Relaxed structures from a DFT study of an O vacancy holding one H in amorphous In-Zn oxide (In:Zn = 1:1)

They can include metastable forms and reference structures, such as a clean host or a free molecule. Learned potentials proposed many of the starting structures, and made any amorphous part.

A periodic cell (HIn36O89Zn36, charge +1), relaxed in r2SCAN:
162
Lattice="12.8171 0 0 0 12.8171 0 0 0 12.8171" pbc="T T T"
O 6.617 0.496 0.088
O 12.75 1.244 0.091
O 1.156 6.117 0.058
Zn 6.796 7.333 0.126
O 11.154 6.153 0.236
In 1.914 2.226 0.255
O 12.663 8.984 0.334
O 4.375 10.274 0.531
O 4.029 2.557 0.617
In 7.978 2.115 0.699
O 9.742 3.339 0.689
O 7.318 9.121 0.79
Zn 11.279 10.2 0.816
In 5.437 4.327 0.949
O 0.95 11.413 0.915
Zn 12.691 7.161 1.036
In 6.294 11.288 0.995
In 3.023 11.839 1.16
Zn 9.477 12.304 1.222
Zn 2.386 5.286 1.401
O 6.612 5.949 1.379
O 2.923 7.308 1.566
In 9.95 5.099 1.683
O 1.415 3.711 1.817
Zn 1.015 9.581 1.759
O 11.234 11.933 1.896
In 0.213 0.25 2.109
O 2.294 0.851 2.087
O 6.293 2.757 2.167
In 4.093 8.823 2.182
O 8.084 11.34 2.161
O 4.878 12.372 2.268
In 4.418 1.615 2.443
O 9.193 6.986 2.523
O 10.482 9.405 2.513
In 8.367 9.155 2.551
O 2.561 10.163 2.733
O 8.717 1.391 2.789
H 4.183 4.772 2.816
O 0.193 7.893 2.857
Zn 7.474 6.045 3.094
O 5.734 9.608 3.108
O 8.537 4.407 3.315
O 11.421 5.086 3.268
O 12.25 1.693 3.482
In 0.277 3.759 3.525
In 11.053 7.621 3.572
Zn 7.51 2.762 3.691
Zn 8.141 12.581 3.7
In 11.236 10.958 3.787
Zn 10.339 1.568 3.901
Zn 5.152 11.324 3.941
O 0.35 11.782 4.043
Zn 1.654 7.491 4.058
O 4.067 2.097 4.36
In 4.087 5.591 4.409
O 1.819 5.524 4.515
O 6.206 6.438 4.508
O 3.649 7.671 4.487
Zn 6.009 8.355 4.59
O 8.091 8.952 4.605
Zn 1.979 10.741 4.556
O 9.966 12.421 4.601
In 9.866 4.886 4.886
O 6.738 12.066 4.858
Zn 0.121 0.674 5.137
Zn 3.419 0.568 5.236
O 11.21 9.468 5.243
O 3.715 11.486 5.232
O 10.412 6.801 5.336
O 10.154 2.868 5.413
O 6.941 2.127 5.485
O 1.438 9.036 5.504
O 0.304 3.355 5.561
Zn 7.335 10.456 5.745
Zn 5.109 2.742 5.843
O 1.743 0.678 6.043
O 4.816 4.622 6.199
O 5.673 9.443 6.154
O 8.273 4.833 6.336
In 9.442 8.449 6.265
Zn 6.875 0.334 6.537
In 1.168 5.003 6.497
In 3.221 8.215 6.535
In 6.64 6.002 6.574
In 10.188 12.097 6.692
O 11.794 0.612 6.781
In 8.426 2.837 6.824
In 12.608 9.368 6.832
In 11.7 2.761 7.023
O 8.858 10.479 6.956
Zn 4.639 11.068 6.994
O 4.31 1.513 7.21
O 8.735 0.675 7.272
O 2.266 6.535 7.432
O 7.807 7.639 7.395
O 4.963 6.963 7.466
In 2.236 1.65 7.749
O 10.994 8.231 7.729
O 12.281 4.877 7.778
O 3.495 9.769 7.837
O 6.253 11.785 7.766
Zn 5.931 8.685 7.876
O 2.273 3.811 7.992
O 11.598 11.01 8.032
In 3.933 5.157 8.156
O 10.041 3.026 8.263
O 0.866 8.835 8.533
O 0.268 2.06 8.585
O 7.181 2.501 8.611
Zn 7.823 10.977 8.65
Zn 5.293 1.939 8.791
In 11.745 6.688 8.878
In 12.584 12.754 8.946
O 1.971 12.694 8.972
Zn 10.762 9.623 9.225
In 9.058 1.403 9.31
In 2.109 10.363 9.341
Zn 1.859 7.248 9.369
In 8.2 7.388 9.468
In 0.687 3.847 9.594
O 4.835 3.761 9.601
O 6.83 5.784 9.585
O 6.153 8.624 9.735
O 8.84 9.537 9.652
O 9.937 6.089 9.79
Zn 10.126 4.186 9.855
O 8.332 12.375 10.01
O 0.492 5.95 10.068
O 3.483 6.165 10.073
O 10.989 0.653 10.201
Zn 5.322 6.862 10.188
In 7.002 3.85 10.265
Zn 3.356 0.047 10.45
O 5.128 0.905 10.437
O 3.751 10.999 10.379
O 11.449 8.299 10.53
O 0.341 11.13 10.544
O 8.926 2.941 10.779
O 2.122 8.567 10.942
O 11.769 3.774 10.973
Zn 3.563 4.264 11.022
Zn 6.676 12.639 10.962
O 1.931 3.282 11.21
Zn 0.23 9.164 11.235
Zn 9.937 12.218 11.217
In 4.915 9.658 11.271
Zn 10.301 7.092 11.601
O 8.373 7.506 11.646
In 8.31 9.617 11.72
O 6.61 10.84 11.691
Zn 12.611 5.263 11.885
O 5.042 7.703 12.027
Zn 0.73 12.332 11.991
In 10.952 2.195 12.119
O 2.581 0.295 12.2
Zn 5.215 1.736 12.177
O 6.532 3.31 12.236
In 2.973 7.095 12.199
O 9.891 10.753 12.419
O 9.481 0.775 12.645
O 3.807 5.162 12.757

A periodic cell (HIn36O89Zn36, charge +1), relaxed in HSE06:
162
Lattice="12.8171 0 0 0 12.8171 0 0 0 12.8171" pbc="T T T"
O 6.638 0.506 0.08
O 12.748 1.253 0.104
O 1.169 6.116 0.069
Zn 6.805 7.345 0.121
O 11.161 6.144 0.233
In 1.911 2.225 0.262
O 12.651 8.989 0.344
O 4.392 10.329 0.509
O 4.027 2.558 0.619
In 7.986 2.123 0.7
O 9.732 3.354 0.683
O 7.325 9.133 0.793
Zn 11.253 10.188 0.824
In 5.455 4.328 0.934
O 0.964 11.42 0.915
Zn 12.695 7.159 1.038
In 6.303 11.327 0.974
In 3.023 11.863 1.155
Zn 9.493 12.305 1.219
Zn 2.398 5.27 1.396
O 6.613 5.949 1.362
O 2.929 7.351 1.555
In 9.963 5.099 1.69
Zn 1.023 9.581 1.749
O 1.407 3.704 1.832
O 11.244 11.924 1.905
In 0.215 0.242 2.106
O 2.288 0.855 2.078
In 4.107 8.871 2.098
O 8.074 11.351 2.144
O 6.294 2.765 2.153
O 4.881 12.392 2.251
In 4.42 1.627 2.435
O 9.212 6.982 2.508
O 10.454 9.422 2.527
In 8.346 9.169 2.558
O 2.573 10.168 2.712
O 8.719 1.396 2.791
H 4.156 4.794 2.836
O 0.169 7.878 2.869
Zn 7.474 6.052 3.079
O 5.71 9.597 3.105
O 8.536 4.417 3.314
O 11.408 5.03 3.269
O 12.25 1.671 3.481
In 0.254 3.725 3.521
In 11.03 7.651 3.576
Zn 7.511 2.768 3.686
Zn 8.155 12.577 3.692
In 11.238 10.957 3.793
Zn 10.338 1.568 3.915
Zn 5.163 11.336 3.924
O 0.35 11.765 4.04
Zn 1.646 7.496 4.079
O 4.1 2.074 4.35
In 4.067 5.597 4.435
O 6.199 6.439 4.498
Zn 1.996 10.725 4.544
O 1.826 5.544 4.557
O 3.658 7.665 4.566
Zn 5.895 8.346 4.593
O 8.096 8.936 4.595
O 9.978 12.412 4.608
In 9.857 4.883 4.878
O 6.757 12.051 4.85
Zn 0.12 0.644 5.141
O 11.211 9.46 5.236
O 3.725 11.492 5.22
Zn 3.42 0.573 5.251
O 10.387 6.799 5.31
O 10.149 2.877 5.419
O 6.951 2.131 5.491
O 1.427 9.039 5.512
O 0.284 3.374 5.555
Zn 7.346 10.427 5.727
Zn 5.11 2.74 5.844
O 1.743 0.721 6.036
O 4.806 4.621 6.197
O 5.697 9.435 6.169
O 8.259 4.826 6.323
In 9.435 8.437 6.262
Zn 6.903 0.32 6.525
In 1.168 4.992 6.508
In 6.641 6.007 6.54
In 3.17 8.201 6.577
In 10.19 12.098 6.693
O 11.791 0.611 6.783
In 8.425 2.842 6.827
In 12.596 9.365 6.827
O 8.874 10.474 6.944
In 11.7 2.758 7.018
Zn 4.654 11.042 6.974
O 4.293 1.536 7.225
O 8.751 0.679 7.275
O 7.821 7.612 7.409
O 2.268 6.514 7.458
O 4.983 6.921 7.49
O 11.004 8.21 7.711
In 2.227 1.652 7.751
O 12.281 4.879 7.771
O 3.507 9.755 7.841
O 6.262 11.782 7.755
Zn 5.923 8.648 7.881
O 2.267 3.808 8.005
O 11.604 11.006 8.016
O 10.044 3.029 8.25
In 3.933 5.145 8.162
O 0.889 8.84 8.497
O 0.264 2.063 8.579
O 7.188 2.508 8.612
Zn 7.84 10.99 8.637
Zn 5.294 1.949 8.8
In 11.729 6.67 8.871
In 12.582 12.75 8.938
O 1.956 12.698 8.963
Zn 10.756 9.601 9.205
In 9.073 1.413 9.302
In 2.105 10.347 9.337
Zn 1.843 7.228 9.388
In 8.193 7.387 9.483
In 0.681 3.833 9.599
O 4.84 3.771 9.606
O 6.85 5.792 9.695
O 6.148 8.621 9.744
O 8.837 9.537 9.653
O 9.933 6.086 9.787
Zn 10.136 4.178 9.857
O 8.334 12.399 9.999
O 0.468 5.928 10.061
O 3.485 6.157 10.085
O 10.995 0.646 10.181
Zn 5.317 6.862 10.211
In 7.008 3.842 10.269
Zn 3.351 0.027 10.448
O 5.117 0.902 10.441
O 3.724 10.974 10.392
O 11.459 8.287 10.511
O 0.353 11.129 10.537
O 8.922 2.94 10.763
O 2.101 8.541 10.943
Zn 6.678 12.649 10.949
O 11.772 3.758 10.984
Zn 3.55 4.276 11.027
O 1.916 3.297 11.228
Zn 0.222 9.166 11.241
Zn 9.922 12.243 11.217
In 4.937 9.671 11.258
Zn 10.306 7.088 11.595
O 8.391 7.537 11.649
In 8.315 9.629 11.72
O 6.621 10.847 11.685
Zn 12.621 5.262 11.888
O 5.026 7.739 12.044
Zn 0.741 12.33 11.991
In 10.96 2.206 12.141
O 2.582 0.305 12.2
Zn 5.223 1.736 12.182
O 6.54 3.302 12.233
In 2.973 7.097 12.207
O 9.886 10.765 12.412
O 9.496 0.794 12.655
O 3.823 5.169 12.771

A periodic cell (HIn36O89Zn36, net moment 1 μB), relaxed in r2SCAN:
162
Lattice="12.8171 0 0 0 12.8171 0 0 0 12.8171" pbc="T T T"
O 3.841 5.253 0.02
O 6.647 0.522 0.063
O 12.781 1.183 0.075
O 1.211 6.075 0.079
In 1.931 2.152 0.229
O 11.201 6.127 0.238
Zn 6.835 7.35 0.162
O 12.695 8.968 0.276
O 4.474 10.35 0.52
O 4.056 2.587 0.602
In 8.03 2.087 0.707
O 9.789 3.305 0.672
O 7.354 9.144 0.792
In 5.49 4.324 0.947
Zn 11.369 10.176 0.853
O 1.022 11.378 0.908
Zn 12.752 7.166 1.003
In 6.35 11.352 0.963
In 3.087 11.855 1.177
Zn 9.545 12.273 1.221
Zn 2.365 5.039 1.262
O 2.67 7.908 1.335
O 6.531 6.008 1.444
In 9.941 5.063 1.645
Zn 1.273 9.463 1.601
O 1.337 3.593 1.806
O 11.299 11.908 1.886
In 0.271 0.23 2.121
O 2.352 0.864 2.065
O 6.296 2.794 2.205
In 4.141 8.925 2.245
O 8.116 11.368 2.156
O 4.958 12.402 2.287
O 9.154 6.968 2.415
In 4.451 1.628 2.455
In 8.349 9.205 2.58
O 10.477 9.409 2.567
O 8.741 1.411 2.771
O 0.149 7.943 2.812
O 2.662 10.325 2.774
Zn 7.481 6.032 3.119
O 11.402 5.117 3.234
O 5.829 9.587 3.152
O 8.571 4.417 3.324
In 11.018 7.505 3.386
O 12.289 1.707 3.471
In 0.274 3.808 3.563
Zn 7.549 2.764 3.706
Zn 8.18 12.605 3.709
In 11.299 10.97 3.784
Zn 10.379 1.567 3.91
In 3.927 5.648 4
Zn 5.2 11.338 3.951
O 0.395 11.825 4.038
Zn 1.497 7.556 4.117
O 3.551 7.705 4.315
O 4.218 2.024 4.407
O 1.518 5.588 4.427
O 6.183 6.375 4.517
Zn 6.099 8.294 4.617
O 8.116 8.936 4.628
Zn 2.021 10.796 4.573
O 10.002 12.454 4.565
In 9.928 4.913 4.895
O 6.793 12.054 4.866
Zn 0.186 0.713 5.138
O 10.46 6.896 5.248
H 3.971 4.439 5.275
O 3.788 11.458 5.272
Zn 3.563 0.545 5.361
O 10.223 2.883 5.403
O 7.023 2.111 5.482
O 1.435 9.063 5.508
O 11.142 9.846 5.499
O 0.391 3.289 5.588
Zn 7.319 10.447 5.795
Zn 5.164 2.829 5.856
O 1.814 0.642 6.038
O 5.675 9.39 6.151
In 9.474 8.47 6.272
O 8.464 4.879 6.383
Zn 6.959 0.327 6.546
In 1.236 4.986 6.479
In 3.282 8.168 6.46
In 6.71 5.925 6.578
In 10.258 11.998 6.645
O 11.849 0.57 6.786
In 8.448 2.862 6.841
In 12.637 9.406 6.881
In 11.736 2.727 7.017
O 8.836 10.456 6.999
Zn 4.67 11.022 7.038
O 5.569 4.241 7.053
O 8.826 0.647 7.246
O 4.336 1.481 7.219
O 4.944 6.93 7.335
O 2.298 6.524 7.409
O 7.833 7.6 7.405
In 2.271 1.636 7.746
O 11.021 8.207 7.721
O 12.34 4.865 7.772
O 3.477 9.723 7.795
O 6.296 11.758 7.75
Zn 5.947 8.585 7.861
O 2.354 3.809 8.011
O 11.597 11.019 8.135
In 4.066 5.102 8.219
O 10.09 3.008 8.261
O 0.316 2.056 8.592
O 0.857 8.814 8.559
O 7.261 2.418 8.665
Zn 7.849 10.955 8.674
Zn 5.332 1.994 8.771
In 11.782 6.675 8.874
O 2.007 12.68 8.974
In 12.624 12.744 8.956
Zn 10.768 9.599 9.238
In 9.125 1.363 9.284
Zn 1.913 7.218 9.321
In 2.153 10.327 9.336
In 8.225 7.364 9.484
In 0.73 3.857 9.575
O 6.866 5.769 9.686
O 6.16 8.584 9.725
O 8.855 9.496 9.675
O 4.881 3.691 9.814
O 9.97 6.065 9.792
Zn 10.163 4.164 9.852
O 8.399 12.346 10.012
O 0.532 5.949 10.076
O 3.534 6.143 10.082
O 11.047 0.65 10.232
In 7.057 3.808 10.282
Zn 5.367 6.838 10.276
O 3.827 10.973 10.325
Zn 3.42 0.017 10.42
O 5.177 0.889 10.419
O 11.458 8.264 10.519
O 0.402 11.105 10.539
O 8.993 2.9 10.785
O 2.145 8.558 10.877
Zn 6.726 12.647 10.925
O 11.81 3.757 10.961
Zn 3.568 4.287 11.098
Zn 0.242 9.149 11.184
Zn 9.99 12.192 11.225
O 1.906 3.363 11.285
In 4.991 9.671 11.278
Zn 10.333 7.06 11.605
O 8.408 7.486 11.679
In 8.379 9.602 11.748
O 6.693 10.848 11.665
Zn 12.661 5.226 11.887
Zn 0.783 12.277 11.997
Zn 5.246 1.769 12.136
In 10.992 2.157 12.083
O 5.073 7.723 12.061
O 2.639 0.276 12.173
In 2.977 7.168 12.206
O 6.619 3.314 12.284
O 9.966 10.73 12.437
O 9.522 0.744 12.652

A periodic cell (HIn36O89Zn36, net moment 1 μB), relaxed in HSE06:
162
Lattice="12.8171 0 0 0 12.8171 0 0 0 12.8171" pbc="T T T"
O 3.842 5.265 0.034
O 6.681 0.54 0.06
O 12.78 1.19 0.087
O 1.199 6.106 0.092
In 1.93 2.141 0.238
O 11.191 6.129 0.218
Zn 6.833 7.368 0.152
O 12.679 8.979 0.279
O 4.489 10.39 0.519
O 4.053 2.588 0.615
In 8.045 2.119 0.707
O 9.787 3.344 0.683
O 7.364 9.154 0.782
In 5.496 4.335 0.95
Zn 11.348 10.187 0.85
O 1.027 11.387 0.909
Zn 12.702 7.175 1.026
In 6.355 11.388 0.952
Zn 2.333 5.013 1.224
In 3.086 11.87 1.181
Zn 9.559 12.282 1.213
O 2.68 7.953 1.324
O 6.555 6.006 1.421
Zn 1.275 9.467 1.583
In 9.989 5.094 1.684
O 1.344 3.569 1.821
O 11.304 11.921 1.91
In 0.274 0.221 2.131
O 2.348 0.857 2.067
O 8.109 11.379 2.136
O 6.298 2.796 2.194
In 4.141 8.966 2.222
O 4.963 12.427 2.277
In 4.449 1.643 2.46
O 9.21 6.983 2.475
O 10.443 9.457 2.528
In 8.344 9.212 2.564
O 8.76 1.409 2.783
O 0.112 7.923 2.827
O 2.666 10.344 2.763
Zn 7.502 6.043 3.102
O 5.817 9.582 3.147
O 8.563 4.414 3.307
O 11.405 5.013 3.259
O 12.301 1.685 3.48
In 11.005 7.675 3.55
In 0.285 3.795 3.578
Zn 7.549 2.763 3.701
Zn 8.206 12.592 3.698
In 11.3 10.959 3.799
Zn 10.394 1.572 3.917
Zn 5.224 11.352 3.94
In 3.988 5.667 4.058
Zn 1.493 7.527 4.104
O 0.382 11.808 4.066
O 3.547 7.694 4.344
O 4.228 2.036 4.405
O 1.49 5.572 4.446
O 6.183 6.375 4.51
Zn 6.094 8.302 4.617
O 8.13 8.921 4.609
Zn 2.035 10.788 4.57
O 10.025 12.414 4.605
In 9.916 4.866 4.869
O 6.827 12.041 4.859
Zn 0.192 0.719 5.15
O 11.237 9.47 5.24
H 3.87 4.476 5.332
O 10.408 6.81 5.281
O 3.806 11.481 5.255
Zn 3.551 0.567 5.364
O 10.211 2.859 5.43
O 7.033 2.107 5.491
O 1.456 9.056 5.504
O 0.387 3.268 5.602
Zn 7.365 10.436 5.793
Zn 5.177 2.805 5.883
O 1.814 0.648 6.053
O 5.727 9.395 6.154
O 8.425 4.856 6.344
In 9.456 8.41 6.274
Zn 6.959 0.324 6.531
In 1.239 4.96 6.479
In 3.24 8.143 6.477
In 6.698 5.92 6.569
In 10.237 12.095 6.689
O 11.849 0.6 6.81
In 12.623 9.356 6.818
In 8.437 2.872 6.859
In 11.734 2.748 7.038
O 5.543 4.259 7.047
O 8.929 10.451 6.956
Zn 4.692 10.996 6.995
O 4.326 1.485 7.245
O 8.805 0.67 7.282
O 4.933 6.92 7.323
O 2.29 6.497 7.415
O 7.828 7.578 7.418
O 11.028 8.184 7.698
O 6.332 11.728 7.72
In 2.262 1.636 7.752
O 12.343 4.859 7.766
O 3.521 9.691 7.798
Zn 5.899 8.572 7.868
O 2.348 3.8 8.029
O 11.629 10.992 8.017
In 4.051 5.098 8.219
O 10.081 3.021 8.267
O 0.878 8.822 8.495
O 0.321 2.058 8.603
Zn 7.889 10.967 8.649
O 7.257 2.44 8.68
Zn 5.323 2.006 8.798
In 11.759 6.648 8.859
In 12.63 12.73 8.934
O 1.999 12.673 8.964
Zn 10.778 9.581 9.18
In 9.123 1.397 9.31
Zn 1.888 7.2 9.321
In 2.151 10.3 9.31
In 8.204 7.376 9.494
In 0.731 3.841 9.591
O 6.869 5.784 9.748
O 6.157 8.588 9.732
O 8.865 9.512 9.662
O 4.88 3.701 9.826
O 9.955 6.071 9.781
Zn 10.166 4.166 9.873
O 8.397 12.373 10.004
O 0.504 5.928 10.061
O 3.531 6.138 10.076
O 11.048 0.636 10.186
In 7.045 3.822 10.293
Zn 5.35 6.848 10.287
O 3.784 10.937 10.347
O 5.161 0.883 10.436
Zn 3.411 12.807 10.425
O 11.466 8.261 10.483
O 0.393 11.107 10.513
O 8.973 2.923 10.793
O 2.115 8.53 10.864
Zn 6.731 12.661 10.925
O 11.811 3.747 10.978
Zn 3.558 4.303 11.105
Zn 0.231 9.149 11.186
Zn 9.985 12.228 11.221
O 1.897 3.376 11.312
In 5.003 9.685 11.281
Zn 10.331 7.072 11.585
O 8.415 7.529 11.665
In 8.382 9.628 11.736
O 6.694 10.858 11.665
Zn 12.657 5.25 11.882
Zn 0.788 12.268 11.992
In 11.009 2.187 12.134
O 5.05 7.748 12.066
O 2.633 0.278 12.178
Zn 5.26 1.774 12.154
In 2.964 7.181 12.218
O 6.615 3.324 12.291
O 9.956 10.757 12.425
O 9.545 0.779 12.659

A periodic cell (HIn36O89Zn36, charge -1), relaxed in r2SCAN:
162
Lattice="12.8171 0 0 0 12.8171 0 0 0 12.8171" pbc="T T T"
O 6.654 0.504 0.034
O 12.752 1.071 0.048
O 3.759 5.157 0.12
Zn 6.85 7.325 0.136
In 1.909 2.12 0.181
O 1.188 6.085 0.172
O 11.175 6.107 0.237
O 12.708 8.957 0.332
O 4.495 10.372 0.513
O 4.045 2.531 0.603
In 8.018 2.119 0.653
O 9.783 3.315 0.686
O 7.357 9.117 0.823
Zn 11.392 10.205 0.857
In 5.481 4.32 0.987
Zn 12.662 7.15 1.048
O 1.018 11.331 0.951
In 6.387 11.354 0.976
In 3.077 11.847 1.192
O 6.779 5.881 1.325
Zn 9.553 12.351 1.288
Zn 2.234 4.99 1.444
O 2.715 7.897 1.381
O 0.964 3.498 1.482
In 9.962 5.086 1.682
Zn 1.289 9.391 1.687
O 11.292 11.916 1.94
In 0.275 0.217 2.128
O 2.347 0.845 2.084
O 6.4 2.674 2.112
In 4.201 8.953 2.158
O 8.146 11.336 2.171
O 4.979 12.382 2.297
In 4.498 1.606 2.42
O 10.55 9.374 2.532
O 9.223 6.982 2.566
In 8.442 9.144 2.568
O 8.806 1.327 2.791
O 2.72 10.319 2.789
H 4.777 4.617 2.866
O 0.225 7.85 2.866
Zn 7.505 6.03 3.108
O 11.424 5.086 3.247
O 5.798 9.6 3.186
O 8.558 4.374 3.309
In 0.314 3.715 3.45
O 2.129 5.156 3.43
O 12.308 1.656 3.527
In 11.116 7.58 3.628
Zn 7.575 2.703 3.67
Zn 8.2 12.545 3.744
In 11.31 10.907 3.815
Zn 10.403 1.524 3.928
Zn 1.564 7.014 3.971
Zn 5.195 11.344 3.981
O 0.395 11.791 4.066
O 4.175 2.144 4.322
In 4.166 5.449 4.336
O 6.24 6.448 4.514
O 3.45 7.422 4.556
Zn 6.137 8.348 4.648
O 8.156 8.966 4.628
Zn 2.052 10.781 4.565
O 10.028 12.372 4.626
In 9.9 4.841 4.872
O 6.799 12.042 4.899
Zn 0.152 0.601 5.172
Zn 3.477 0.655 5.256
O 11.237 9.415 5.263
O 3.778 11.586 5.295
O 10.199 2.832 5.42
O 10.427 6.75 5.379
O 7.015 2.084 5.471
O 0.226 3.736 5.533
O 1.514 9.322 5.695
Zn 5.205 2.73 5.844
Zn 7.372 10.439 5.827
O 1.783 1.033 5.941
O 4.848 4.587 6.188
O 5.722 9.425 6.174
O 8.27 4.793 6.303
In 0.544 5.713 6.26
In 9.472 8.415 6.297
In 3.062 8.12 6.535
Zn 6.885 0.317 6.579
In 6.657 5.997 6.606
In 10.227 12.09 6.717
O 11.842 0.608 6.788
In 8.485 2.812 6.825
In 12.625 9.364 6.874
In 11.819 2.795 7.002
O 8.914 10.461 7
Zn 4.651 11.033 6.989
O 4.404 1.477 7.192
O 8.76 0.649 7.286
O 7.857 7.596 7.4
O 2.243 6.445 7.534
O 4.967 6.883 7.51
In 2.3 1.668 7.791
O 11.009 8.231 7.78
O 6.277 11.739 7.792
O 12.248 4.897 7.913
O 3.65 9.598 7.893
Zn 5.655 8.697 7.957
In 3.879 5.108 8.135
O 11.626 11.014 8.061
O 10.114 2.993 8.246
O 2.391 3.687 8.25
O 0.288 2.038 8.605
O 7.224 2.494 8.604
O 0.897 8.781 8.566
Zn 7.846 10.95 8.676
Zn 5.311 1.987 8.803
O 2.031 12.638 8.906
In 11.768 6.727 9.001
In 12.638 12.746 8.966
Zn 10.771 9.637 9.248
In 9.116 1.396 9.312
Zn 1.897 7.179 9.425
In 2.183 10.262 9.356
In 8.198 7.411 9.47
In 0.732 3.882 9.564
O 6.877 5.788 9.638
O 4.907 3.767 9.673
O 8.857 9.54 9.685
Zn 10.207 4.166 9.835
O 9.937 6.072 9.829
O 6.16 8.58 9.767
O 8.372 12.376 10.012
O 11.022 0.62 10.209
O 0.508 5.955 10.185
O 3.515 6.12 10.173
Zn 5.338 6.806 10.232
In 7.057 3.849 10.267
O 3.837 10.95 10.345
O 5.14 0.885 10.416
Zn 3.387 12.802 10.418
O 0.409 11.082 10.52
O 11.44 8.314 10.571
O 8.965 2.937 10.771
O 2.164 8.545 10.948
Zn 6.688 12.617 10.916
O 11.814 3.729 10.992
Zn 3.576 4.265 11.074
Zn 0.265 9.121 11.247
Zn 9.962 12.202 11.239
O 1.928 3.318 11.257
In 4.984 9.629 11.312
Zn 10.312 7.039 11.623
O 8.404 7.515 11.66
O 6.691 10.826 11.679
In 8.394 9.612 11.772
Zn 12.712 5.123 11.996
Zn 0.752 12.208 12.021
Zn 5.239 1.753 12.14
In 11.022 2.156 12.138
O 5.07 7.675 12.096
O 2.614 0.225 12.172
O 6.552 3.316 12.235
In 2.969 7.07 12.266
O 9.975 10.747 12.452
O 9.519 0.76 12.655

A periodic cell (HIn36O89Zn36, charge -1), relaxed in HSE06:
162
Lattice="12.8171 0 0 0 12.8171 0 0 0 12.8171" pbc="T T T"
O 6.679 0.51 0.048
O 12.736 1.082 0.032
O 3.782 5.156 0.147
Zn 6.876 7.317 0.075
In 1.898 2.119 0.175
O 1.213 6.09 0.154
O 11.196 6.091 0.234
O 12.69 8.949 0.342
O 4.498 10.448 0.458
O 4.034 2.52 0.607
In 8.023 2.115 0.711
O 9.771 3.328 0.7
O 7.339 9.136 0.824
Zn 11.389 10.208 0.865
O 1.005 11.34 0.924
In 5.497 4.327 0.995
Zn 12.686 7.133 1.049
In 6.384 11.389 0.958
In 3.057 11.877 1.168
Zn 9.553 12.304 1.233
O 6.736 5.922 1.33
O 2.724 7.94 1.333
Zn 2.244 4.984 1.439
O 0.976 3.491 1.487
In 9.982 5.094 1.687
Zn 1.297 9.397 1.663
O 11.284 11.926 1.934
In 4.223 9.013 2.03
In 0.255 0.227 2.098
O 2.321 0.848 2.059
O 6.369 2.693 2.139
O 8.131 11.348 2.151
O 4.966 12.406 2.275
In 4.473 1.621 2.424
O 9.239 6.988 2.544
O 10.519 9.408 2.53
In 8.421 9.152 2.556
O 2.734 10.342 2.736
O 8.778 1.362 2.808
H 4.754 4.66 2.904
O 0.188 7.83 2.871
Zn 7.496 6.047 3.092
O 5.754 9.589 3.171
O 8.552 4.4 3.303
O 11.418 5.033 3.25
In 0.313 3.712 3.443
O 2.114 5.161 3.422
O 12.304 1.665 3.505
In 11.081 7.631 3.624
Zn 7.558 2.736 3.689
Zn 8.207 12.548 3.723
In 11.299 10.934 3.805
Zn 10.4 1.543 3.919
Zn 5.207 11.359 3.943
Zn 1.503 6.982 4.005
O 0.375 11.823 4.016
O 4.176 2.094 4.331
In 4.123 5.502 4.358
O 6.229 6.466 4.528
Zn 2.06 10.849 4.497
Zn 6.095 8.365 4.635
O 8.145 8.955 4.607
O 10.026 12.385 4.621
O 3.356 7.413 4.703
In 9.902 4.842 4.854
O 6.815 12.022 4.885
Zn 0.163 0.625 5.148
O 11.18 9.435 5.234
Zn 3.51 0.632 5.322
O 10.398 6.759 5.339
O 3.805 11.557 5.279
O 10.2 2.844 5.419
O 7.003 2.099 5.493
O 0.255 3.69 5.531
O 1.379 9.462 5.627
Zn 5.185 2.759 5.831
Zn 7.38 10.423 5.832
O 1.793 0.944 5.976
O 4.819 4.619 6.163
O 5.79 9.352 6.232
O 8.274 4.766 6.266
In 0.572 5.661 6.266
In 9.456 8.4 6.294
Zn 6.892 0.315 6.555
In 6.7 5.989 6.57
In 2.707 8.2 6.582
In 10.213 12.108 6.705
O 11.834 0.606 6.766
In 8.489 2.812 6.827
In 12.544 9.434 6.849
Zn 4.691 10.953 6.947
In 11.811 2.79 6.99
O 8.933 10.462 6.994
O 4.395 1.525 7.213
O 8.762 0.662 7.283
O 7.952 7.5 7.441
O 2.331 6.395 7.561
In 2.289 1.66 7.792
O 11.028 8.231 7.754
O 6.285 11.728 7.755
O 12.251 4.885 7.889
O 5.261 6.622 7.912
O 3.658 9.532 7.86
Zn 5.521 8.588 7.976
In 3.905 5.04 8.147
O 11.614 11.024 8.051
O 10.116 3 8.233
O 2.402 3.655 8.295
O 1.029 8.753 8.355
O 0.275 2.042 8.58
O 7.246 2.527 8.629
Zn 7.844 10.95 8.669
Zn 5.332 2 8.825
O 2.014 12.658 8.917
In 12.643 12.749 8.935
In 11.748 6.702 8.959
Zn 10.745 9.617 9.231
In 9.139 1.407 9.3
Zn 1.899 7.11 9.434
In 2.18 10.21 9.364
In 8.175 7.41 9.522
In 0.726 3.854 9.571
O 4.94 3.773 9.711
O 8.852 9.553 9.697
Zn 10.215 4.166 9.839
O 9.953 6.075 9.824
O 6.175 8.589 9.767
O 8.374 12.403 9.994
O 0.475 5.925 10.15
O 11.035 0.601 10.165
O 6.998 5.82 10.153
O 3.495 6.107 10.246
Zn 5.336 6.772 10.197
In 7.083 3.824 10.333
O 3.836 10.912 10.306
O 5.139 0.881 10.431
Zn 3.397 12.77 10.411
O 11.485 8.303 10.517
O 0.433 11.053 10.493
O 9.005 2.915 10.773
O 2.119 8.518 10.896
Zn 6.712 12.647 10.923
O 11.821 3.713 10.998
Zn 3.574 4.261 11.101
Zn 9.955 12.236 11.222
O 1.915 3.322 11.269
Zn 0.26 9.12 11.271
In 5.03 9.643 11.281
Zn 10.36 7.044 11.608
O 8.495 7.594 11.706
O 6.709 10.849 11.674
In 8.404 9.649 11.786
Zn 12.73 5.122 11.986
Zn 0.753 12.214 11.993
O 5.054 7.736 12.119
O 2.604 0.228 12.155
Zn 5.252 1.744 12.165
In 11 2.182 12.155
In 2.992 7.067 12.247
O 6.577 3.278 12.286
O 9.985 10.778 12.444
O 9.521 0.779 12.659
